Relaxed surfaces of Ce2MgZr5N10 (Cm)

Miller indices refer to the conventional cell with roughly a = 10.7 Å, b = 3.2 Å, c = 14.6 Å, beta = 113.3°. A slab's termination, or an adsorbate's site, needn't be the most stable one. Unless it was free, the lattice is the bulk crystal's, which may come from another functional.

A (001) slab (2 Ce, 1 Mg, 10 N and 5 Zr atoms), relaxed in r2SCAN with the first 7 atoms held:
18
Lattice="3.2362 0 0 1.6181 5.3347 0 0 0 27.4932" pbc="T T F"
N 1.618 5.247 11.87
Zr 3.236 3.895 12.489
N 1.618 2.411 13.16
Zr 3.236 1.023 13.922
N 3.236 4.94 14.383
N 3.236 2.015 15.825
Ce 1.618 3.601 15.882
N 1.618 3.304 7.895
Ce 3.236 1.917 8.116
N 1.618 0.524 9.194
Zr 1.618 4.382 9.71
N 3.236 3.023 10.377
Mg 1.618 1.476 11.124
N 3.236 4.884 17.22
Zr 3.236 1.075 17.889
N 1.618 2.463 18.331
Zr 3.236 3.99 19.093
N 1.618 5.152 19.577

A (010) slab (14 Ce, 7 Mg, 70 N and 35 Zr atoms), relaxed in r2SCAN:
126
Lattice="10.6695 0 0 4.8681 13.3896 0 0 0 25.2886" pbc="T T F"
N 4.552 9.432 7.066
N 1.482 3.982 7.48
Ce 8.511 3.33 7.634
Ce 6.694 9.12 7.662
N 4.924 13.3 7.825
N 7.697 1.482 7.858
Zr 0.818 2.06 7.947
N 4.723 5.758 7.857
Zr 14.796 11.396 7.911
Zr 11.508 5.974 8.036
N 7.524 7.159 7.976
Zr 3.889 7.524 7.956
N 10.709 7.863 7.975
N 10.858 10.948 7.96
Zr 11.745 12.747 7.987
Mg 3.83 0.784 8.132
N 4.674 2.58 8.102
N 7.921 12.308 8.065
Ce 3.424 4.028 8.957
N 7.343 4.027 9.182
N 2.171 1.524 9.324
N 10.074 2.621 9.322
Zr 6.238 6.027 9.27
N 13.014 6.783 9.325
Zr 9.091 7.46 9.345
Ce 11.763 9.325 9.279
Zr 9.205 11.332 9.269
N 13.193 12.072 9.334
N 5.231 7.993 9.448
N 8.158 9.465 9.373
N 5.303 10.904 9.434
Zr 6.412 12.754 9.401
N 10.414 13.387 9.367
Mg 9.201 0.732 9.538
Zr 6.157 2.181 9.48
N 10.218 5.537 9.505
N 13.517 9.422 10.948
N 1.968 4.106 10.983
Ce 8.891 4.128 10.963
N 4.935 5.571 11.045
N 7.77 6.768 11.034
Ce 6.622 9.383 10.99
N 0.046 0.04 11.073
N 7.66 1.366 11.058
Zr 0.973 2.26 11.082
N 4.887 2.622 11.109
Zr 11.652 6.03 11.092
Zr 3.862 7.432 11.077
N 10.626 8.029 11.051
N 10.625 10.871 11.065
Zr 14.494 11.265 11.06
N 7.8 12.168 11.066
Zr 11.631 12.74 11.096
Mg 3.831 0.831 11.196
Mg 9.214 0.837 12.644
N 2.289 1.493 12.644
Zr 6.405 2.195 12.644
N 10.209 2.74 12.644
Ce 3.616 4.028 12.644
N 7.398 4.099 12.644
N 10.253 5.565 12.644
Zr 6.32 6.023 12.644
N 13.087 6.781 12.644
Zr 9.167 7.48 12.644
N 5.243 7.99 12.644
N 8.135 9.44 12.644
Ce 11.899 9.403 12.644
N 5.231 10.863 12.644
Zr 9.153 11.327 12.644
N 13.107 12.036 12.644
Zr 6.241 12.788 12.644
N 10.279 13.372 12.644
Mg 3.831 0.831 14.092
N 0.046 0.04 14.216
N 7.66 1.366 14.23
Zr 0.973 2.26 14.207
N 4.887 2.622 14.18
N 4.935 5.571 14.243
Zr 11.652 6.03 14.196
Zr 3.862 7.432 14.212
N 10.626 8.029 14.238
N 10.625 10.871 14.224
Zr 14.494 11.265 14.228
N 7.8 12.168 14.223
Zr 11.631 12.74 14.193
N 1.968 4.106 14.306
Ce 8.891 4.128 14.326
N 7.77 6.768 14.255
Ce 6.622 9.383 14.299
N 13.517 9.422 14.34
Mg 9.201 0.732 15.751
Zr 6.157 2.181 15.809
N 10.218 5.537 15.784
N 5.231 7.993 15.841
Zr 9.091 7.46 15.943
N 8.158 9.465 15.916
N 5.303 10.904 15.855
Zr 6.412 12.754 15.888
N 10.414 13.387 15.922
N 2.171 1.524 15.965
N 10.074 2.621 15.967
Zr 6.238 6.027 16.018
N 13.014 6.783 15.964
Ce 11.763 9.325 16.009
Zr 9.205 11.332 16.02
N 13.193 12.072 15.955
N 7.343 4.027 16.106
Ce 3.424 4.028 16.332
Mg 3.83 0.784 17.156
N 4.674 2.58 17.186
N 7.921 12.308 17.224
Zr 0.818 2.06 17.342
Zr 11.508 5.974 17.253
N 7.524 7.159 17.312
Zr 3.889 7.524 17.333
N 10.709 7.863 17.314
N 10.858 10.948 17.329
Zr 11.745 12.747 17.302
N 7.697 1.482 17.431
N 4.723 5.758 17.431
Zr 14.796 11.396 17.377
N 4.924 13.3 17.463
Ce 6.694 9.12 17.627
Ce 8.511 3.33 17.655
N 1.482 3.982 17.808
N 4.552 9.432 18.223

A (001) slab (2 Ce, 1 Mg, 10 N and 5 Zr atoms), relaxed in r2SCAN with the first 7 atoms held:
18
Lattice="3.2362 0 0 1.6181 5.3347 0 0 0 27.5276" pbc="T T F"
Zr 1.618 4.341 11.202
N 1.618 0.396 11.669
N 1.618 3.328 13.145
Ce 3.236 1.727 13.216
N 1.618 0.468 14.559
Zr 1.618 4.319 15.04
N 3.236 3.022 15.8
N 1.618 2.555 7.857
Ce 3.236 3.928 8.041
N 3.236 0.02 9.169
Zr 1.618 1.468 9.754
N 3.236 2.925 10.344
Mg 1.618 1.481 16.404
N 1.618 5.268 17.189
Zr 3.236 3.811 17.934
N 1.618 2.407 18.406
Zr 3.236 0.879 19.084
N 3.236 5.067 19.596

A (102) slab (10 Ce, 5 Mg, 50 N and 25 Zr atoms), relaxed in r2SCAN with the first 36 atoms held:
90
Lattice="3.2362 0 0 0 30.2636 0 0 0 27.7648" pbc="T T F"
Zr 0 18.979 11.679
Zr 1.618 16.125 11.861
Ce 0 12.889 12.511
N 1.618 25.536 12.699
N 1.618 28.797 12.7
N 1.618 1.591 12.844
Zr 0 0.008 12.914
Zr 0 3.218 12.899
N 1.618 4.705 12.943
Mg 0 6.467 12.903
Zr 0 9.623 12.932
N 0 17.165 12.894
N 1.618 19.96 12.889
N 0 22.705 12.915
N 1.618 8.124 13.04
N 1.618 11.166 13.158
N 1.618 14.357 13.155
Ce 0 26.933 13.452
Zr 1.618 23.763 14.039
Zr 0 20.909 14.221
Ce 1.618 17.674 14.871
N 0 0.056 15.059
N 0 3.318 15.06
N 0 6.375 15.205
N 0 24.744 15.25
Zr 1.618 4.792 15.274
Zr 1.618 8.003 15.259
N 0 9.489 15.303
Mg 1.618 11.251 15.263
Zr 1.618 14.407 15.293
N 1.618 21.949 15.254
N 1.618 27.489 15.275
N 0 12.908 15.401
N 0 15.95 15.518
N 0 19.141 15.515
Ce 1.618 1.454 15.812
N 1.618 19.408 7.968
Ce 0 3.284 8.064
N 1.618 16.118 8.132
N 1.618 22.448 8.085
Zr 0 20.709 8.225
Zr 0 23.918 8.244
N 1.618 1.521 8.253
N 0 13.13 8.349
N 1.618 25.502 8.262
Mg 0 26.984 8.3
N 1.618 28.766 8.32
Zr 0 30.166 8.411
N 1.618 4.638 8.496
Ce 0 17.447 8.69
Zr 1.618 14.314 9.118
Zr 0 11.585 9.541
Ce 1.618 8.061 10.316
N 0 20.776 10.325
N 0 24.023 10.302
N 0 27.089 10.536
N 0 30.203 10.479
Mg 1.618 1.626 10.569
N 0 3.281 10.574
Zr 1.618 4.823 10.582
N 1.618 12.293 10.573
N 0 15.117 10.623
N 1.618 17.966 10.599
Zr 1.618 25.418 10.613
Zr 1.618 28.554 10.627
N 0 6.387 10.771
N 0 9.499 10.759
Ce 1.618 22.097 11.16
Zr 0 28.51 16.517
Zr 1.618 25.677 16.724
Ce 0 22.46 17.242
N 1.618 4.893 17.315
Zr 0 9.636 17.43
N 1.618 8.19 17.488
N 1.618 11.149 17.547
Zr 0 12.874 17.503
N 0 26.708 17.515
N 1.618 29.67 17.515
N 0 2.087 17.593
N 1.618 14.184 17.629
Mg 0 16.182 17.574
Zr 0 19.155 17.609
N 1.618 17.63 17.673
N 1.618 23.764 17.746
N 1.618 20.62 17.88
Ce 0 6.052 18.189
Zr 0 0.454 18.854
Zr 1.618 3.173 18.914
N 0 4.462 19.499
N 1.618 1.311 19.819

A (11-1) slab (8 Ce, 4 Mg, 40 N and 20 Zr atoms), relaxed in r2SCAN with the first 27 atoms held:
72
Lattice="5.5747 0 0 -0.9163 13.4639 0 0 0 27.8296" pbc="T T F"
N 3.697 11.317 11.905
Mg 4.661 13.188 12.002
N 0.898 1.846 12.051
Ce 2.037 4.589 12.109
N 3.628 8.44 12.188
Zr 4.67 6.592 12.701
N 0.859 9.997 12.879
N 3.613 0.65 13.005
Zr 1.808 11.912 12.967
Zr 4.675 2.724 13.11
N 0.049 4.646 13.197
Zr 1.828 8.096 13.376
N 2.817 6.173 13.88
Ce 4.432 10.182 13.95
Zr 1.849 1.386 14.09
N 0.097 12.791 14.052
N 2.849 3.301 14.193
N -0.02 7.445 14.581
N 2.758 11.642 14.985
Mg 4.638 0.049 15.082
N -0.041 2.171 15.131
Ce 1.098 4.914 15.189
N 2.689 8.765 15.268
Zr 3.731 6.917 15.781
N -0.08 10.322 15.959
Zr 0.868 12.237 16.046
N 2.673 0.975 16.085
Ce 0.603 10.2 7.82
N 1.694 12.234 7.989
Zr 3.338 0.88 8.102
N 4.257 2.808 8.168
N 1.974 6.471 8.656
Ce 2.835 4.416 8.946
N 4.727 11.086 8.987
N 1.731 1.493 9.107
N 4.758 8.224 9.248
Mg -0.001 12.946 9.189
N 1.81 9.753 9.521
Zr 0.164 6.399 9.725
N 4.462 0.372 9.764
Zr 2.77 11.64 9.846
Zr -0.095 2.491 9.859
N 0.93 4.329 10.073
Zr 2.902 7.759 10.064
N 3.802 5.863 10.752
Ce -0.197 9.756 10.901
N 1.04 12.514 11.03
Zr 2.684 1.134 11.099
N 3.735 3.025 11.172
N 0.916 7.143 11.515
Zr 3.781 3.071 16.123
N 4.716 4.997 16.304
Zr 0.936 8.489 16.345
N 1.926 6.454 16.944
Zr 0.916 1.732 17.31
N 1.964 3.57 17.399
Ce 3.552 10.553 17.423
N -0.801 13.069 17.36
N 4.647 7.818 17.748
Mg 3.695 0.447 17.938
N 1.862 12.045 17.966
N 4.579 2.49 18.095
N 1.827 9.016 18.261
Ce -0.017 5.318 18.467
Zr 2.694 7.018 18.769
N 1.937 1.216 19.128
Zr 2.981 3.155 19.112
Zr 0.292 12.544 19.05
Zr 0.163 8.742 19.311
N 4.824 10.698 19.274
N 3.639 5.156 19.4
N 0.917 6.856 19.819
